Relaxed structures: amorphous Ge31Te55.2Se13.8

A learned potential made each cell by melting and quenching, and set its density. DFT then relaxed only the atoms.

A cell of the glass (Ge25Se11Te44), relaxed in r2SCAN-D3:
80
Lattice="13.9644 0 0 0 13.9644 0 0 0 13.9644" pbc="T T T"
Te 12.123 7.622 0.128
Te 3.415 12.313 0.092
Ge 12.536 5.047 0.342
Te 13.352 12.27 0.277
Ge 10.324 3.944 0.582
Te 5.503 4.918 0.865
Te 1.53 10.554 1.136
Te 10.391 1.405 1.239
Te 0.412 1.909 1.548
Ge 6.08 2.525 1.66
Te 0.419 4.661 2.114
Te 11.386 11.72 2.104
Ge 4.406 13.042 2.399
Te 13.375 7.968 2.554
Te 6.955 10.142 2.699
Te 9.291 5.003 2.848
Te 6.487 6.525 2.851
Te 6.954 12.877 2.927
Te 3.874 7.719 3.139
Te 3.919 1.58 3.168
Te 8.115 2.496 3.338
Te 11.038 8.103 4.128
Te 2.962 11.573 4.109
Te 13.072 11.937 4.289
Ge 5.081 9.735 4.634
Se 10.905 1.197 5.127
Se 0.711 2.149 5.332
Se 0.93 6.696 5.435
Te 11.971 4.88 5.58
Ge 3.297 6.75 5.571
Te 4.453 4.419 5.651
Ge 4.207 0.913 5.912
Ge 11.473 13.039 6.063
Ge 12.503 2.474 6.325
Te 9.001 4.565 6.278
Te 4.569 12.316 6.28
Te 6.594 1.61 6.629
Te 9.259 11.909 6.711
Ge 10.835 8.612 6.865
Ge 2.027 1.406 7.14
Te 6.72 7.726 7.098
Ge 6.497 5.032 7.231
Te 13.236 9.743 7.478
Ge 0.882 7.635 7.658
Ge 11.63 6.338 7.827
Te 3.53 7.993 7.875
Se 1.278 13.206 7.858
Ge 12.88 13.588 8.075
Se 12.423 1.897 8.605
Se 2.057 3.199 8.714
Te 9.714 4.913 8.978
Se 13.65 6.153 9.111
Ge 6.236 1.887 9.187
Ge 7.239 8.667 9.505
Ge 9.222 11.863 9.546
Te 5.607 4.382 9.636
Te 8.589 1.168 9.83
Te 6.131 11.003 9.757
Te 9.801 9.016 9.961
Te 4.436 0.229 10.104
Te 12.018 12.378 10.215
Ge 13.127 9.869 10.28
Ge 2.64 2.013 10.701
Te 1.649 10.877 10.733
Te 3.222 8.662 11.289
Se 0.831 0.637 11.429
Te 6.443 7.029 11.356
Ge 1.852 5.313 11.466
Se 13.363 4.244 12.162
Se 3.207 3.504 12.436
Te 9.013 4.394 12.422
Ge 6.448 11.604 12.443
Ge 8.525 1.638 12.56
Ge 9.57 9.505 12.76
Te 9.098 12.131 12.833
Se 11.615 0.875 12.928
Ge 13.709 2.007 13.018
Te 6.886 8.96 13.298
Te 5.874 1.17 13.445
Te 2.317 7.111 13.396

A cell of the glass (Ge25Se11Te45), relaxed in r2SCAN-D3:
81
Lattice="14.0295 0 0 0 14.0295 0 0 0 14.0295" pbc="T T T"
Te 10.955 7.771 0.019
Ge 8.743 1.93 0.175
Ge 4.868 2.667 0.327
Se 1.712 5.167 0.468
Te 1.564 11.369 0.485
Ge 2.419 8.92 0.617
Te 10.513 0.245 1.106
Te 12.915 3.849 1.379
Te 7.6 12.061 1.584
Te 13.191 11.052 1.777
Ge 5.593 10.297 1.937
Ge 1.364 2.696 2.106
Se 8.726 3.378 2.069
Ge 10.952 2.476 2.452
Ge 2.581 5.843 2.532
Te 5.174 5.501 2.732
Ge 5.816 13.812 2.812
Te 5.077 2.656 2.914
Se 2.285 8.183 2.878
Te 0.66 0.246 3.211
Te 6.847 8.555 3.455
Se 10.429 9.936 3.647
Te 4.231 11.772 3.555
Ge 8.227 10.748 3.817
Te 9.685 5.959 4.144
Te 1.73 4.346 4.51
Te 7.602 0.487 4.696
Te 11.332 2.258 5.024
Te 1.06 10.374 5.155
Ge 9.892 8.278 5.337
Te 13.831 6.223 5.355
Ge 11.576 4.809 5.489
Ge 1.252 0.307 5.674
Te 7.731 12.13 6.015
Te 3.784 13.732 6.248
Te 12.178 8.476 6.637
Ge 0.169 12.357 6.606
Te 11.596 12.395 6.554
Te 4.728 2.736 6.726
Te 3.079 9.433 6.822
Se 0.52 2.243 6.903
Te 7.662 8.701 6.938
Te 5.25 5.492 6.974
Ge 8.108 4.45 7.752
Se 11.13 4.65 7.879
Ge 3.243 11.768 7.991
Ge 2.534 2.759 8.119
Ge 11.165 6.977 8.476
Se 7.514 2.192 8.767
Se 1.013 12.18 8.803
Te 11.272 1.272 8.912
Se 2.029 4.931 8.927
Te 11.363 11.047 8.908
Ge 8.889 7.655 9.001
Te 0.621 8.267 9.313
Ge 5.96 9.295 9.299
Ge 4.33 5.518 9.446
Te 5.056 11.769 9.812
Se 7.926 5.735 9.907
Te 2.823 1.16 10.145
Ge 14.013 1.174 10.051
Ge 9.171 1.729 10.35
Te 4.008 7.933 10.41
Ge 11.298 13.182 10.448
Te 12.404 7.319 10.672
Te 8.528 9.452 10.927
Te 5.42 3.748 11.056
Se 13.715 3.328 11.323
Te 0.989 10.034 11.446
Te 8.9 13.4 11.477
Ge 2.313 3.34 11.781
Te 13.364 13.446 12.056
Te 9.695 3.489 12.281
Te 1.02 7.552 13.003
Ge 12.337 2.179 13.065
Te 6.507 0.895 13.34
Te 8.308 8.149 13.43
Te 5.439 5.086 13.579
Te 2.674 1.37 13.717
Te 4.875 9.165 13.736
Te 11.411 10.493 13.823

A cell of the glass (Ge25Se11Te44), relaxed in r2SCAN-D3:
80
Lattice="13.9644 0 0 0 13.9644 0 0 0 13.9644" pbc="T T T"
Ge 12.661 3.73 0.412
Te 6.753 2.21 0.557
Se 3.576 11.448 0.735
Te 4.069 5.275 0.822
Te 11.96 1.061 1.062
Te 10.271 4.98 1.146
Te 8.545 12.823 1.131
Te 13.64 10.972 1.241
Ge 0.197 13.577 1.31
Te 0.136 7.056 1.551
Ge 6.106 4.249 2.013
Te 7.602 6.437 1.999
Ge 0.061 4.578 2.334
Ge 7.308 0.625 2.512
Te 2.194 3.03 2.588
Ge 4.641 11.531 2.856
Te 10.22 11.831 3.266
Ge 10.968 0.377 3.543
Ge 10.979 5.836 3.486
Te 12.324 8.1 3.465
Te 6.762 10.127 3.483
Te 5.048 0.031 3.715
Te 5.656 7.642 3.737
Ge 0.812 10.808 3.907
Te 0.981 13.559 3.878
Te 8.954 1.908 4.095
Se 12.535 4.121 4.117
Se 3.155 10.452 4.393
Te 5.759 3.772 4.514
Ge 3.156 4.007 4.8
Te 9.04 5.77 5.232
Te 1.947 6.193 5.316
Te 12.805 0.716 5.388
Te 11.195 10.356 5.828
Se 2.892 2.325 6.534
Te 13.821 10.482 6.593
Ge 0.207 4.624 6.675
Te 12.695 6.773 7.235
Ge 10.612 5.295 7.274
Te 5.172 13.329 7.319
Te 9.405 13.475 7.357
Te 11.511 2.8 7.649
Se 4.642 5.298 7.606
Te 3.155 9.399 7.784
Te 7.5 9.806 7.764
Te 7.237 3.121 8.143
Te 1.206 0.098 8.208
Ge 7.307 12.334 8.397
Ge 3.271 3.552 8.583
Ge 9.349 1.736 8.749
Ge 5.4 9.132 9.119
Ge 13.668 10.56 9.253
Ge 3.621 13.907 9.314
Te 1.085 4.686 9.416
Ge 5.496 6.589 9.43
Te 9.751 6.23 9.527
Ge 7.467 5.084 9.867
Te 1.486 8.677 9.87
Se 11.607 9.516 9.885
Se 4.117 2.091 10.3
Te 13.671 13.046 10.279
Ge 10.46 12.635 10.472
Ge 13.566 2.617 10.649
Se 3.356 12.251 11.017
Te 7.361 12.544 10.995
Ge 5.325 10.853 11.055
Te 9.856 1.202 11.235
Te 3.819 6.136 11.305
Te 12.131 4.543 11.959
Te 7.363 8.101 11.955
Se 7.3 4.267 12.118
Ge 12.089 9.968 12.161
Te 0.729 10.056 12.756
Se 11.275 12.106 12.76
Te 1.121 2.796 12.956
Ge 5.854 6.026 12.955
Se 11.144 8.218 13.489
Te 5.265 9.8 13.468
Te 2.124 0.337 13.694
Te 8.889 9.318 13.85

A cell of the glass (Ge25Se11Te44), relaxed in r2SCAN-D3:
80
Lattice="13.9644 0 0 0 13.9644 0 0 0 13.9644" pbc="T T T"
Ge 1.613 8.534 0.442
Te 8.815 6.14 0.544
Se 5.514 3.593 0.573
Te 1.532 2.616 0.841
Te 1.953 12.066 0.932
Se 8.762 0.312 1.123
Se 11.346 2.941 1.229
Se 11.57 9.092 1.334
Ge 8.843 3.362 1.371
Te 5.614 7.673 1.405
Ge 3.988 2.16 2.053
Ge 13.631 7.767 2.115
Ge 5.691 5.216 2.299
Ge 10.17 7.337 2.414
Te 6.052 11.385 2.533
Te 3.185 8.276 2.746
Ge 3.528 10.995 2.785
Se 0.177 13.391 2.904
Te 12.028 5.804 3.323
Te 11.189 13.169 3.626
Te 3.747 4.45 3.848
Te 7.759 4.881 3.857
Te 8.404 8.54 3.868
Te 0.269 9.175 4.329
Ge 0.713 11.76 4.499
Te 6.323 1.172 4.616
Se 3.059 11.961 4.865
Te 0.109 2.043 4.978
Te 8.807 12.523 5.014
Ge 5.908 3.709 5.458
Ge 12.47 0.08 5.725
Te 9.747 10.014 5.75
Te 10.1 3.059 5.864
Te 4.763 8.84 6.302
Te 11.929 7.071 6.474
Se 13.728 12.22 6.62
Ge 5.701 0.747 7.05
Ge 11.685 4.588 7.247
Te 3.116 0.95 7.337
Te 0.103 3.495 7.309
Te 10.702 0.863 7.543
Te 7.874 6.36 7.462
Ge 7.018 8.903 7.86
Te 6.72 12.432 7.855
Te 3.563 5.058 8.111
Ge 3.706 7.628 8.26
Te 1.51 8.944 8.597
Ge 6.143 4.925 8.685
Te 6.901 2.363 8.788
Ge 11.737 7.375 9.061
Te 13.169 0.691 9.495
Te 10.073 9.299 9.637
Te 11.814 12.207 9.642
Ge 3.537 0.438 9.84
Te 11.024 4.978 9.759
Te 4.899 12.182 9.981
Ge 13.908 7.691 10.236
Te 5.429 8.334 10.221
Te 4.366 2.595 11.134
Se 0.345 3.688 11.056
Te 6.033 5.855 11.199
Te 1.381 13.942 11.322
Te 10.235 1.764 11.393
Te 8.586 13.041 11.439
Ge 0.505 5.906 11.914
Te 9.354 7.886 11.98
Te 13.535 9.581 12.021
Ge 10.974 11.726 12.236
Ge 1.987 2.464 12.31
Te 8.005 3.079 12.362
Se 7.55 10.902 12.769
Ge 11.708 8.059 13.078
Te 3.433 10.436 13.069
Ge 7.365 0.652 13.191
Se 12.5 5.844 13.31
Te 2.634 6.377 13.253
Te 4.874 0.084 13.594
Se 12.352 13.321 13.576
Ge 10.799 1.064 13.939
Ge 5.644 11.591 13.946

A cell of the glass (Ge24Se11Te44), relaxed in r2SCAN-D3:
79
Lattice="13.9182 0 0 0 13.9182 0 0 0 13.9182" pbc="T T T"
Ge 12.162 4.399 0.104
Te 8.527 2.625 0.171
Te 4.215 3.804 0.332
Te 9.869 7.737 0.278
Te 12.202 1.692 0.527
Ge 8.441 13.289 1.346
Te 5.784 0.187 1.605
Te 10.99 5.858 1.935
Te 3.654 9.69 1.895
Se 6.718 6.902 2.081
Te 1.795 11.651 2.118
Ge 5.053 5.261 2.321
Te 11.398 11.699 2.469
Te 8.585 10.884 2.607
Se 12.138 9.303 2.794
Te 2.751 6.353 2.916
Te 2.794 1.798 3.101
Ge 12.428 1.662 3.195
Te 5.836 10.458 3.6
Ge 1.816 4.082 3.866
Te 9.939 1.275 3.975
Se 5.927 3.78 4.001
Te 13.115 4.007 4.176
Ge 5.496 13.049 4.194
Se 13.528 13.726 4.31
Ge 1.739 0.603 5.129
Ge 12.156 9.072 5.162
Te 3.17 12.355 5.35
Te 9.831 3.607 5.414
Te 5.408 7.454 5.553
Se 11.328 6.924 5.661
Te 8.231 7.304 5.678
Ge 5.087 4.891 5.918
Te 0.74 9.086 5.89
Te 7.659 0.306 6.156
Te 10.641 10.863 6.336
Te 2.476 4.559 6.37
Ge 11.707 2.419 6.936
Te 6.566 10.574 7.216
Ge 13.228 6.377 7.25
Ge 8.825 9.227 7.384
Te 5.459 1.299 7.473
Te 1.818 1.792 7.555
Te 6.314 3.859 7.981
Te 9.796 0.589 8.2
Se 11.642 4.552 8.35
Te 12.986 12.078 8.292
Ge 0.079 9.631 8.363
Te 5.647 7.771 9.149
Te 1.582 13.134 9.104
Se 12.618 7.9 9.163
Te 2.319 9.405 9.642
Te 6.725 11.849 9.652
Te 9.515 8.843 9.884
Te 3.187 4.324 10.108
Te 8.918 2.312 10.155
Ge 12.82 4.103 10.408
Ge 7.1 9.461 10.624
Ge 1.458 1.495 10.683
Se 12.92 1.755 10.715
Ge 4.787 6.195 11.002
Ge 1.013 5.302 11.137
Se 5.455 1.262 11.546
Se 6.829 4.973 11.542
Ge 1.594 7.712 11.49
Te 10.983 5.166 11.857
Te 3.786 11.685 12.094
Ge 9.621 0.961 12.314
Te 13.385 11.042 12.337
Se 3.68 7.446 12.702
Te 8.729 12.351 12.767
Ge 6.287 3.07 12.897
Ge 4.324 0.024 13.244
Te 6.987 9.849 13.19
Te 0.05 8.599 13.42
Ge 1.573 12.091 13.436
Te 1.742 0.861 13.467
Ge 7.34 7.174 13.654
Te 0.799 4.928 13.758

A cell of the glass (Ge25Se11Te44), relaxed in r2SCAN-D3:
80
Lattice="13.9644 0 0 0 13.9644 0 0 0 13.9644" pbc="T T T"
Ge 8.982 0.527 0.007
Te 11.119 4.163 0.075
Te 9.553 6.404 0.057
Se 9.862 10.658 0.211
Se 4.871 2.868 0.347
Te 12.547 13.667 0.292
Te 0.849 2.721 0.878
Ge 2.376 7.887 1.007
Se 3.48 5.79 1.102
Ge 0.549 11.819 1.156
Te 13.687 7.556 1.481
Ge 6.644 3.376 1.82
Ge 8.002 5.504 1.95
Ge 12.091 9.894 2.121
Te 3.361 10.033 2.15
Ge 3.335 2.811 2.323
Te 7.966 1.252 2.415
Te 3.873 0.136 2.709
Ge 11.56 4.123 2.667
Te 6.659 7.62 2.725
Ge 0.084 1.757 3.184
Ge 4.606 6.094 3.199
Se 11.684 1.778 3.254
Te 13.736 5.528 3.472
Te 10.263 8.501 3.5
Se 6.709 11.157 3.465
Te 1.293 13.367 3.475
Te 9.466 4.826 3.997
Te 5.561 3.878 4.185
Te 12.606 11.427 4.433
Te 8.568 12.49 4.575
Ge 3.447 9.292 4.678
Te 2.752 6.832 4.891
Ge 10.222 10.516 5.103
Te 0.777 3.031 5.403
Ge 5.597 10.325 5.444
Ge 13.789 9.278 5.754
Se 1.967 10.474 6.066
Te 4.742 12.523 6.6
Te 12.457 6.488 6.781
Se 7.102 9.085 6.828
Te 11.339 0.122 6.996
Te 8.439 3.021 7.201
Te 5.948 6.782 7.21
Ge 13.419 1.659 7.335
Te 5.902 1.778 7.345
Te 4.176 3.88 7.718
Ge 11.07 4.427 7.666
Te 10.163 10.138 7.686
Te 1.382 0.135 8.203
Te 12.912 10.257 8.251
Ge 9.813 1.402 8.911
Te 7.878 13.425 9.018
Ge 1.193 4.948 9.125
Ge 12.577 7.666 9.069
Te 9.272 5.511 9.238
Te 4.683 11.551 9.152
Te 12.886 3.283 9.36
Te 2.17 10.344 9.416
Te 4.718 7.129 9.677
Te 13.521 13.457 10.194
Ge 4.253 3.556 10.359
Se 0.285 6.809 10.49
Te 10.473 7.674 10.625
Se 4.526 1.246 10.883
Se 10.168 12.349 10.973
Ge 6.85 0.758 11.061
Se 2.112 3.996 11.243
Te 7.321 9.128 11.195
Te 5.99 5.282 11.282
Ge 1.092 11.677 11.397
Te 8.337 2.539 12.24
Ge 8.49 11.196 12.252
Te 2.761 8.431 12.409
Te 13.406 9.916 12.424
Te 4.936 10.138 12.547
Ge 0.594 0.927 12.73
Ge 11.544 11.687 12.834
Te 6.736 13.012 13.109
Te 2.462 12.873 13.363
